Relaxed structures from a DFT study of these cases:
- an O vacancy with added NH near the interface of amorphous Al2O3 on amorphous In3GaZn2O8
- an O vacancy near the interface of amorphous Al2O3 on amorphous In3GaZn2O8

They can include metastable forms and reference structures, such as a clean host or a free molecule. Learned potentials proposed many of the starting structures, and made any amorphous part.

A periodic cell (Al52Ga10HIn30NO157Zn20, charge +2), relaxed in r2SCAN:
271
Lattice="11 0 0 0 11 0 0 0 26.1985" pbc="T T T"
O 0.327 10.074 0.227
O 7.532 9.475 0.27
In 8.237 3.515 0.409
In 2.551 3.755 0.646
O 5.538 7.155 0.617
Zn 6.907 0.233 0.818
Zn 3.585 0.351 0.785
O 9.225 5.183 1.016
Ga 5.729 5.272 1.049
In 3.471 7.459 1.114
In 9.392 9.121 1.094
O 5.979 3.203 1.165
O 1.323 7.74 1.18
O 3.853 5.219 1.432
In 0.084 6.046 1.424
Zn 0.045 2.455 1.629
O 9.181 2.246 1.734
O 3.275 9.68 1.747
O 3.298 2.051 1.931
Zn 1.34 9.721 1.963
O 1.044 3.997 2.294
O 9.443 7.503 2.431
O 5.838 0.123 2.457
O 0.864 0.817 2.562
O 8.853 10.529 2.596
Zn 8.453 5.742 2.709
In 5.335 2.139 2.806
O 6.521 5.635 2.769
O 3.963 7.267 3.182
Zn 4.123 5.186 3.42
Ga 10.335 0.13 3.491
Ga 2.333 1.558 3.479
Zn 8.872 2.753 3.547
O 0.571 6.537 3.649
O 0.242 9.465 3.643
In 4.298 9.477 3.566
O 7.168 1.982 3.959
O 9.443 4.53 4.024
Ga 10.197 7.764 4.134
In 7.266 10.714 4.148
O 4.697 3.526 4.242
O 6.158 8.937 4.227
O 3.505 0.363 4.296
In 0.646 4.461 4.33
Zn 2.325 7.139 4.279
O 10.064 1.521 4.625
In 6.401 6.9 4.562
O 2.66 5.312 4.846
O 1.772 2.59 4.914
O 8.536 7.146 5.037
O 2.975 8.714 5.235
Zn 1.213 9.51 5.35
In 6.321 2.868 5.649
O 8.806 10.184 5.613
O 6.841 4.991 5.687
O 10.848 8.147 5.929
O 6.295 0.499 5.974
In 8.953 5.04 6.049
Zn 4.27 0.495 6.054
In 3.165 3.877 6.158
O 0.098 4.841 6.34
O 5.243 7.002 6.345
In 9.185 1.065 6.473
Zn 1.2 1.59 6.527
O 4.502 2.367 6.641
O 8.176 2.97 6.757
In 8.847 8.43 6.841
O 1.331 10.659 6.851
Zn 0.394 6.592 7.044
In 3.886 8.268 7.135
Zn 5.893 5.492 7.321
O 10.681 1.774 7.657
O 9.372 6.477 7.665
O 4.29 10.306 7.661
O 2.124 2.89 7.776
O 1.806 7.779 7.884
In 6.423 10.775 7.972
O 4.19 4.744 8.081
O 7.197 8.786 8.096
Ga 0.962 9.496 8.189
O 8.333 0.58 8.361
In 4.019 2.581 8.711
In 7.798 2.787 8.845
O 10.199 9.249 8.81
O 5.951 1.729 8.895
O 6.871 4.818 8.925
In 0.432 3.016 9.098
Zn 8.661 5.624 9.232
O 4.332 8.043 9.35
O 9.522 3.884 9.692
Zn 2.356 7.518 9.809
O 1.804 9.712 9.846
In 3.922 10.156 9.865
In 4.876 5.217 10.014
In 6.599 8.254 10.024
In 9.334 0.08 10.076
O 3.235 1.148 10.089
O 6.017 10.3 10.228
Ga 10.162 8.102 10.314
O 8.534 7.215 10.427
O 10.823 1.437 10.516
O 0.552 6.949 10.516
O 1.871 3.646 10.567
Zn 1.43 0.425 10.723
O 4.685 3.278 10.723
O 8.004 1.667 10.837
Zn 6.034 1.508 10.869
O 3.188 6.219 11.149
O 6.032 6.489 11.161
O 9.88 9.538 11.528
Ga 3.127 2.544 11.568
In 1.303 5.344 11.651
In 9.348 2.925 11.758
O 3.698 9.527 12.042
Zn 7.893 6.343 12.108
In 4.503 7.53 12.228
O 2.052 1.212 12.396
O 10.806 4.165 12.463
O 7.932 4.472 12.549
O 5.286 1.246 12.632
O 6.276 8.627 12.566
H 5.326 4.097 12.654
Zn 5.514 10.383 12.787
O 3.443 3.607 13.175
Ga 9.911 8.93 13.293
O 9.951 1.536 13.396
O 8.681 7.526 13.484
N 4.868 3.922 13.553
O 0.635 8.273 13.631
In 2.395 9.476 13.616
Ga 0.789 1.393 13.688
O 1.252 5.577 14.005
O 3.478 7.339 14.002
Ga 5.7 2.231 14.128
Al 0.085 4.244 14.184
Zn 3.39 5.323 14.182
Al 7.944 4.283 14.278
O 7.492 2.603 14.549
In 7.107 8.501 14.519
O 6.324 10.422 14.645
O 1.2 10.865 14.606
O 1 2.877 14.734
O 9.366 9.893 14.809
Al 0.812 7.046 14.91
O 9.557 4.692 14.955
In 9.02 1.123 15.234
O 7.235 5.611 15.276
O 3.038 9.341 15.631
O 5.157 1.607 15.829
O 10.284 7.248 15.782
Al 3.652 7.634 15.934
O 5.628 7.653 15.899
O 4.019 5.765 16.014
Al 8.891 6.15 16.002
Al 6.062 0.089 16.234
O 1.926 6.878 16.223
Al 9.799 8.923 16.274
Al 1.809 10.484 16.293
O 2.925 3.522 16.427
Al 5.755 5.806 16.376
Al 1.234 2.659 16.543
O 10.339 2.115 16.625
O 8.141 8.189 16.562
O 7.755 0.389 16.765
Al 2.343 5.178 16.787
O 2.008 1.114 16.872
O 0.274 9.687 16.949
Al 4.469 2.859 16.955
O 0.589 4.345 17.02
O 5.738 4.123 17.144
O 5.48 9.828 17.333
Al 9.787 3.611 17.43
O 8.836 5.155 17.465
Al 6.534 8.239 17.456
O 8.038 2.863 17.841
O 6.572 6.379 17.939
O 3.84 7.77 17.872
Al 7.241 4.42 18.099
O 2.587 10.229 18.172
Al 7.884 1.209 18.352
O 4.199 1.975 18.435
Al 4.106 9.42 18.373
O 2.498 5.331 18.52
Al 2.506 1.118 18.718
Al 0.813 9.615 18.694
O 1.395 2.59 18.78
Al 2.7 6.99 18.996
O 6.444 0.58 19.165
O 10.173 3.503 19.213
Al 1.075 4.386 19.161
O 1.305 8.004 19.187
O 6.808 8.55 19.201
O 9.318 0.869 19.343
O 10.128 9.1 19.286
O 0.798 0.222 19.545
Al 10.863 1.855 19.548
O 10.984 5.763 19.462
Al 7.172 6.808 19.683
O 7.471 4.752 19.85
Al 10.627 7.448 19.938
Al 5.05 1.539 19.975
Al 9.388 5.053 20.004
O 8.878 6.826 20.048
O 4.516 9.372 20.146
Al 6.358 9.989 20.305
Al 9.448 10.356 20.279
O 3.323 0.881 20.402
O 3.405 6.804 20.589
O 1.798 4.324 20.93
O 5.895 6.4 20.86
O 5.886 2.843 20.959
O 7.944 10.224 21.082
O 0.418 1.915 21.274
Al 6.091 4.647 21.328
Al 4.804 7.77 21.339
O 5.54 0.374 21.395
Al 0.935 0.203 21.479
O 2.046 9.83 21.546
Al 3.765 10.487 21.505
O 0.117 7.436 21.647
O 9.8 4.648 21.669
Al 2.91 5.51 21.674
O 10.389 10.421 21.744
O 6.156 8.792 21.959
Al 1.335 3.101 22.12
O 4.331 4.579 22.211
Al 6.472 1.689 22.308
Al 1.669 8.17 22.411
Al 0.082 5.77 22.567
O 3.599 8.314 22.601
O 8.136 2.283 22.696
Al 7.53 9.581 22.676
O 7.146 4.857 22.828
O 1.863 6.323 22.833
O 2.733 2.417 23.014
Al 8.768 4.068 22.988
O 3.95 10.926 23.313
O 0.986 0.43 23.438
O 0.614 4.061 23.357
Al 10.421 10.012 23.447
Al 4.111 3.404 23.524
O 8.951 8.908 23.492
O 7 0.088 23.583
O 5.555 2.389 23.694
O 9.809 5.895 23.821
Al 2.617 0.868 23.898
O 0.713 8.819 23.879
O 4.971 6.45 24.05
Al 6.513 5.766 24.237
Al 4.103 7.913 24.228
Al 8.496 1.486 24.273
Al 9.213 7.387 24.448
Al 5.378 10.806 24.368
O 9.802 0.326 24.587
O 9.3 3.357 24.611
O 5.35 9.1 24.83
O 7.513 7.116 24.855
Al 0.023 3.875 24.984
O 3.978 3.394 25.308
Al 0.493 0.62 25.386
O 2.779 8.044 25.364
O 2.312 0.63 25.576
Al 5.658 2.594 25.602
O 6.551 4.6 25.573
Al 0.986 8.414 25.641
O 7.425 1.782 25.672
O 5.155 0.769 25.85
O 10.23 7.774 25.833
Al 6.513 8.213 25.839
O 0.423 2.349 25.874
O 0.99 4.966 25.987

A periodic cell (Al52Ga10HIn30NO157Zn20, charge +4), relaxed in r2SCAN:
271
Lattice="11 0 0 0 11 0 0 0 26.1985" pbc="T T T"
O 0.328 10.057 0.234
O 7.545 9.468 0.278
In 8.236 3.523 0.395
O 5.449 7.115 0.401
In 2.549 3.716 0.624
Zn 3.624 0.308 0.747
Zn 6.931 0.237 0.797
O 9.174 5.206 0.993
Ga 5.706 5.27 0.988
O 6.031 3.234 1.132
In 3.442 7.428 1.114
In 9.409 9.116 1.088
O 1.314 7.728 1.181
O 3.842 5.193 1.405
In 0.055 6.039 1.408
Zn 0.052 2.417 1.627
O 9.189 2.234 1.7
O 3.276 9.654 1.729
O 3.31 2.015 1.896
Zn 1.342 9.713 1.965
O 1.037 3.962 2.285
O 5.844 0.11 2.431
O 9.427 7.494 2.415
O 0.861 0.783 2.563
O 8.846 10.524 2.589
O 6.475 5.69 2.713
Zn 8.413 5.748 2.698
In 5.35 2.133 2.752
O 3.968 7.239 3.165
Ga 2.345 1.529 3.447
Zn 4.12 5.16 3.39
Ga 10.323 0.112 3.501
Zn 8.871 2.722 3.517
In 4.284 9.454 3.547
O 0.541 6.506 3.635
O 0.219 9.438 3.631
O 7.16 1.962 3.936
O 9.396 4.512 3.999
Ga 10.174 7.742 4.118
In 7.255 10.694 4.128
O 4.683 3.491 4.207
Zn 2.302 7.101 4.237
O 3.506 0.335 4.282
In 0.604 4.428 4.305
O 6.125 8.935 4.268
O 10.036 1.502 4.633
In 6.359 6.885 4.567
O 2.633 5.277 4.811
O 1.751 2.542 4.883
O 8.504 7.118 5.015
O 2.946 8.674 5.198
Zn 1.195 9.484 5.317
In 6.311 2.855 5.615
O 8.787 10.163 5.601
O 6.796 4.966 5.698
O 10.822 8.113 5.923
Zn 4.292 0.464 6.018
O 6.325 0.523 6.007
In 8.909 5.017 6.027
In 3.125 3.811 6.081
O 0.047 4.78 6.323
O 5.189 6.927 6.345
In 9.1 1.04 6.471
Zn 1.162 1.524 6.481
O 4.496 2.347 6.615
O 8.134 2.959 6.792
In 8.823 8.401 6.813
O 1.332 10.599 6.838
Zn 0.351 6.527 7.014
In 3.82 8.204 7.087
Zn 5.834 5.427 7.347
O 10.649 1.682 7.617
O 4.287 10.257 7.618
O 2.072 2.875 7.72
O 9.308 6.434 7.655
O 1.755 7.693 7.853
O 7.135 8.789 7.999
In 6.38 10.79 8.006
Ga 0.863 9.398 8.112
O 4.154 4.689 8.164
O 8.27 0.603 8.426
In 3.981 2.558 8.644
O 10.114 9.19 8.761
In 7.748 2.784 8.874
O 5.875 1.728 9.036
In 0.331 2.989 9.005
O 6.795 4.805 9.004
Zn 8.627 5.598 9.245
O 4.259 7.946 9.294
O 9.483 3.87 9.725
In 3.813 10.096 9.741
Zn 2.268 7.433 9.791
In 6.518 8.097 9.824
O 1.722 9.589 9.775
O 3.054 1.083 9.894
In 4.774 5.189 10.099
In 9.197 0.098 10.175
O 5.926 10.125 10.236
Ga 10.081 8.086 10.286
O 8.454 7.193 10.435
O 10.75 1.419 10.493
O 1.686 3.653 10.518
O 0.454 6.903 10.501
Zn 1.213 0.206 10.658
O 7.934 1.745 10.935
O 4.468 3.238 10.877
Zn 5.988 1.921 11.041
O 3.105 6.197 11.228
O 5.965 6.521 11.199
Ga 2.807 2.355 11.28
O 9.854 9.53 11.516
In 1.159 5.343 11.7
In 9.355 2.969 11.839
O 3.62 9.565 11.918
Zn 7.84 6.38 12.189
In 4.475 7.626 12.183
Zn 5.516 10.427 12.234
O 1.96 1.021 12.285
O 7.903 4.494 12.631
O 10.79 4.163 12.68
O 5.349 1.255 12.769
O 6.172 8.749 12.768
O 2.785 3.505 12.999
H 4.642 3.374 13.274
Ga 9.916 8.918 13.303
O 9.96 1.471 13.387
N 3.829 4.005 13.423
O 8.61 7.595 13.531
Ga 0.775 1.339 13.646
O 0.67 8.327 13.601
In 2.456 9.56 13.635
O 1.294 5.652 14.022
O 3.529 7.557 14.011
Zn 3.32 5.687 14.215
Ga 6.114 1.394 14.421
Al 7.944 4.23 14.359
Al 0.181 4.278 14.452
O 7.585 2.511 14.577
In 7.102 8.74 14.609
O 1.168 2.813 14.655
O 1.24 10.892 14.651
O 9.404 9.898 14.821
Al 0.837 7.141 14.919
O 6.557 10.712 15.041
O 9.537 4.625 15.092
In 9.166 1.085 15.304
O 7.233 5.594 15.315
O 3.132 9.444 15.662
O 10.307 7.304 15.759
O 4.071 5.853 15.995
Al 8.862 6.274 16.015
O 5.677 7.728 15.951
Al 3.719 7.758 16.009
O 5.294 1.627 16.081
O 1.996 6.979 16.193
Al 9.836 8.975 16.32
Al 1.877 10.524 16.339
O 3.02 3.593 16.393
Al 5.788 5.866 16.414
Al 1.371 2.683 16.517
O 10.506 2.196 16.576
O 0.66 4.455 16.575
O 8.182 8.196 16.589
Al 2.385 5.259 16.76
Al 6.277 0.276 16.868
O 2.12 1.151 16.895
O 8.126 0.334 16.959
Al 4.535 2.929 17.041
O 0.336 9.71 16.974
Al 9.893 3.784 17.238
O 5.778 4.198 17.196
O 8.947 5.332 17.511
Al 6.585 8.242 17.526
O 5.563 9.799 17.494
O 8.205 3.011 17.605
O 3.877 7.771 17.927
Al 7.345 4.506 18.047
O 6.632 6.399 17.96
O 2.627 10.243 18.197
Al 8.082 1.445 18.342
Al 4.132 9.418 18.447
O 4.1 2.162 18.54
O 2.498 5.369 18.504
O 6.404 1.033 18.653
O 1.433 2.696 18.705
Al 0.89 9.639 18.727
Al 2.539 1.168 18.753
O 10.254 3.594 19.078
Al 2.795 6.995 19.117
Al 1.186 4.419 19.31
O 1.391 8.027 19.262
O 6.856 8.494 19.271
O 10.202 9.146 19.305
O 0.832 0.311 19.495
O 9.335 1.005 19.476
Al 10.905 1.945 19.499
O 0.097 5.795 19.52
Al 7.241 6.777 19.714
O 7.564 4.723 19.816
Al 5.107 1.57 19.912
Al 9.469 5.07 19.956
O 8.951 6.83 20.045
Al 10.681 7.483 19.963
O 4.533 9.385 20.17
Al 9.449 10.395 20.264
O 3.387 0.831 20.419
Al 6.316 9.72 20.488
O 3.52 6.736 20.712
O 6.01 6.334 20.91
O 5.937 2.849 20.951
O 1.885 4.296 20.989
O 7.97 10.083 21.044
O 5.807 0.389 21.156
O 0.443 1.977 21.229
Al 6.2 4.592 21.305
Al 0.909 0.256 21.445
O 1.937 9.817 21.475
Al 3.668 10.336 21.465
O 9.871 4.637 21.631
O 0.108 7.457 21.689
O 10.355 10.502 21.746
Al 2.954 5.467 21.775
Al 4.927 7.472 21.79
O 6.189 8.75 22.063
Al 6.579 1.665 22.236
Al 1.348 3.088 22.164
O 4.386 4.548 22.296
Al 1.65 8.187 22.415
Al 0.09 5.783 22.564
O 3.551 8.463 22.606
O 8.206 2.313 22.686
Al 7.614 9.575 22.698
O 7.2 4.845 22.82
O 1.872 6.341 22.855
O 2.739 2.386 23.017
Al 8.846 4.12 22.997
O 4.03 10.963 23.188
O 1.003 0.444 23.383
O 0.634 4.076 23.376
Al 10.461 10.045 23.435
O 7.067 0.092 23.533
Al 4.155 3.296 23.502
O 9.014 8.913 23.518
O 5.08 6.731 23.574
O 5.587 2.268 23.657
Al 2.649 0.809 23.836
O 9.76 5.871 23.778
O 0.744 8.855 23.893
Al 6.492 5.817 24.136
Al 4.093 8.069 24.237
Al 8.565 1.529 24.262
Al 5.431 10.909 24.304
Al 9.213 7.373 24.443
O 9.853 0.349 24.596
O 9.354 3.347 24.632
O 7.49 7.146 24.808
O 5.351 9.2 24.839
Al 0.071 3.84 25.002
O 3.999 3.353 25.28
Al 0.542 0.593 25.387
O 2.779 8.005 25.36
O 2.359 0.504 25.508
O 6.441 4.64 25.467
O 7.45 1.801 25.639
Al 5.687 2.599 25.572
Al 0.984 8.403 25.642
O 5.189 0.787 25.841
O 10.242 7.736 25.824
Al 6.511 8.255 25.807
O 0.542 2.328 25.881
O 0.992 4.965 25.997

A periodic cell (Al52Ga10HIn30NO157Zn20, charge +2), relaxed in r2SCAN:
271
Lattice="11 0 0 0 11 0 0 0 26.1985" pbc="T T T"
O 0.331 10.05 0.233
O 7.536 9.453 0.289
In 8.228 3.508 0.392
O 5.433 7.101 0.4
In 2.538 3.703 0.622
Zn 6.926 0.234 0.784
Zn 3.623 0.302 0.754
O 9.18 5.187 0.984
Ga 5.698 5.256 0.988
O 6.016 3.224 1.123
In 3.431 7.415 1.129
In 9.404 9.103 1.1
O 1.302 7.718 1.189
O 3.834 5.181 1.407
In 0.061 6.016 1.425
Zn 0.047 2.392 1.633
O 9.181 2.222 1.692
O 3.279 9.646 1.734
O 3.31 2.01 1.892
Zn 1.345 9.713 1.965
O 1.032 3.946 2.28
O 5.848 0.109 2.412
O 9.437 7.472 2.417
O 0.871 0.767 2.569
O 8.86 10.514 2.584
O 6.493 5.684 2.688
Zn 8.429 5.719 2.7
In 5.352 2.123 2.753
O 3.967 7.228 3.165
Zn 4.122 5.151 3.398
Ga 10.333 0.083 3.518
Ga 2.356 1.524 3.451
Zn 8.88 2.715 3.514
O 0.562 6.487 3.63
O 0.234 9.418 3.629
In 4.288 9.446 3.556
O 7.17 1.955 3.921
O 9.422 4.501 3.997
Ga 10.189 7.716 4.12
In 7.267 10.688 4.121
O 4.707 3.492 4.191
O 6.154 8.918 4.197
O 3.536 0.341 4.277
In 0.635 4.408 4.314
Zn 2.316 7.089 4.266
In 6.393 6.879 4.543
O 10.048 1.499 4.612
O 2.653 5.263 4.815
O 1.777 2.549 4.872
O 8.524 7.112 5.011
O 2.958 8.678 5.197
Zn 1.194 9.459 5.336
In 6.326 2.852 5.606
O 8.836 10.145 5.564
O 6.833 4.966 5.655
O 10.843 8.083 5.908
Zn 4.312 0.478 6.029
O 6.35 0.482 5.978
In 8.939 5 6.035
In 3.154 3.837 6.142
O 0.082 4.786 6.321
O 5.193 6.934 6.28
In 9.128 1.022 6.456
Zn 1.192 1.518 6.469
O 4.537 2.349 6.61
O 8.146 2.943 6.755
In 8.862 8.394 6.822
O 1.296 10.597 6.835
Zn 0.377 6.527 7.047
In 3.858 8.219 7.091
Zn 5.857 5.445 7.292
O 10.654 1.762 7.553
O 9.342 6.421 7.646
O 4.299 10.277 7.619
O 2.126 2.799 7.694
O 1.776 7.714 7.853
O 7.157 8.758 7.976
In 6.411 10.764 7.995
O 4.169 4.699 8.067
Ga 0.901 9.417 8.153
O 8.326 0.545 8.39
In 4.003 2.537 8.672
In 7.772 2.755 8.842
O 10.157 9.153 8.789
O 6.826 4.826 8.929
O 5.931 1.677 8.959
In 0.375 2.968 9.007
Zn 8.658 5.585 9.249
O 4.325 7.96 9.216
O 9.476 3.836 9.666
Zn 2.302 7.472 9.8
In 6.554 8.088 9.829
O 1.771 9.632 9.79
In 3.877 10.082 9.79
O 3.186 1.079 10.018
In 4.84 5.225 10.016
In 9.252 0.043 10.153
O 5.992 10.1 10.249
Ga 10.164 8.032 10.33
O 1.807 3.603 10.368
O 8.509 7.174 10.427
O 10.782 1.385 10.452
O 0.544 6.866 10.551
Zn 1.345 0.31 10.683
O 4.62 3.259 10.686
O 7.97 1.693 10.883
Zn 6.022 1.868 10.995
O 3.22 6.257 11.106
O 6.012 6.531 11.188
Ga 2.97 2.461 11.419
O 9.866 9.493 11.525
In 1.453 5.223 11.679
In 9.363 2.945 11.776
O 3.65 9.466 11.945
Zn 7.868 6.395 12.192
O 2.001 1.091 12.335
In 4.508 7.506 12.329
Zn 5.537 10.353 12.283
O 10.852 4.164 12.459
H 4.867 4.227 12.639
O 7.938 4.486 12.573
O 5.352 1.183 12.674
O 2.939 3.727 12.777
O 6.182 8.68 12.824
Ga 9.918 8.912 13.319
O 9.982 1.537 13.389
N 4.238 4.049 13.424
O 8.616 7.59 13.557
In 2.452 9.548 13.649
Ga 0.821 1.423 13.685
O 0.66 8.345 13.653
O 1.26 5.632 14.077
O 3.419 7.493 14.074
Al 0.112 4.286 14.183
Al 7.912 4.236 14.302
Zn 3.381 5.491 14.277
Ga 5.973 1.52 14.36
O 7.535 2.535 14.563
O 1.006 2.905 14.742
In 7.12 8.802 14.651
O 1.246 10.929 14.651
O 9.379 9.922 14.814
Al 0.837 7.123 14.94
O 9.556 4.687 14.952
O 6.493 10.79 14.973
In 9.126 1.139 15.287
O 7.224 5.587 15.29
O 3.085 9.441 15.697
O 10.279 7.316 15.772
Al 8.897 6.194 15.933
O 5.653 7.726 15.941
Al 3.66 7.733 16.016
O 5.228 1.653 16.068
O 4.027 5.878 16.096
O 1.925 6.971 16.28
Al 9.806 8.988 16.318
Al 1.837 10.557 16.341
O 2.928 3.624 16.445
Al 5.767 5.874 16.394
Al 1.275 2.724 16.54
O 8.14 8.29 16.603
O 10.423 2.183 16.67
Al 6.232 0.296 16.794
Al 2.36 5.278 16.85
O 8.069 0.358 16.927
O 2.037 1.188 16.922
Al 4.467 2.965 17.009
O 0.301 9.729 16.985
O 0.63 4.417 17.07
O 5.75 4.205 17.182
Al 9.861 3.733 17.394
O 8.904 5.288 17.456
Al 6.547 8.258 17.512
O 5.531 9.821 17.455
O 8.146 2.998 17.695
O 3.854 7.81 17.947
Al 7.301 4.512 18.041
O 6.616 6.407 17.957
O 2.588 10.285 18.217
Al 8.039 1.406 18.353
Al 4.105 9.463 18.422
O 4.079 2.175 18.523
O 2.534 5.398 18.593
O 6.364 0.985 18.674
Al 0.852 9.64 18.731
Al 2.511 1.199 18.762
O 1.391 2.64 18.864
Al 2.791 7.034 19.142
O 10.171 3.561 19.207
Al 1.106 4.431 19.181
O 1.371 8.045 19.3
O 6.812 8.506 19.266
O 10.161 9.12 19.305
O 9.287 0.975 19.5
O 0.022 5.803 19.503
O 0.761 0.263 19.574
Al 10.86 1.923 19.584
Al 7.205 6.791 19.705
O 7.524 4.747 19.821
Al 5.084 1.579 19.89
Al 9.427 5.077 20.011
Al 10.651 7.476 19.975
O 8.904 6.839 20.098
O 4.505 9.43 20.155
Al 9.436 10.372 20.276
O 3.368 0.867 20.424
Al 6.287 9.738 20.477
O 3.498 6.775 20.746
O 5.919 2.858 20.941
O 5.984 6.347 20.922
O 1.79 4.33 20.973
O 7.942 10.081 21.049
O 5.77 0.4 21.18
O 0.371 1.936 21.323
Al 6.186 4.604 21.287
Al 0.868 0.224 21.479
O 1.949 9.832 21.53
Al 3.668 10.387 21.453
O 9.839 4.646 21.675
Al 2.906 5.462 21.74
O 0.104 7.442 21.699
Al 4.9 7.469 21.815
O 10.325 10.449 21.779
Al 1.32 3.099 22.14
O 6.153 8.762 22.066
Al 6.545 1.684 22.225
O 4.341 4.546 22.275
Al 1.652 8.174 22.429
Al 0.088 5.77 22.581
O 3.537 8.447 22.648
O 8.179 2.3 22.69
Al 7.591 9.565 22.695
O 7.181 4.835 22.819
O 1.867 6.33 22.875
O 2.706 2.372 23.006
Al 8.819 4.095 23.012
O 4.016 10.966 23.199
O 0.973 0.403 23.443
O 0.63 4.066 23.388
Al 4.119 3.297 23.485
O 8.978 8.89 23.535
Al 10.435 10.01 23.467
O 7.059 0.081 23.552
O 5.567 2.287 23.648
O 5.078 6.718 23.595
Al 2.628 0.803 23.845
O 9.772 5.861 23.82
O 0.72 8.818 23.908
Al 6.485 5.804 24.141
Al 8.524 1.485 24.255
Al 4.083 8.045 24.262
Al 5.415 10.889 24.306
Al 9.204 7.358 24.462
O 9.816 0.322 24.616
O 9.334 3.333 24.634
O 7.482 7.122 24.829
O 5.341 9.186 24.853
Al 0.05 3.84 25.005
O 3.978 3.354 25.268
Al 0.53 0.587 25.38
O 2.769 7.996 25.382
O 2.355 0.524 25.526
O 6.431 4.623 25.465
O 7.43 1.791 25.637
Al 5.668 2.6 25.559
Al 0.973 8.389 25.655
O 5.175 0.784 25.83
O 10.225 7.737 25.841
Al 6.503 8.241 25.817
O 0.517 2.321 25.881
O 0.985 4.957 26
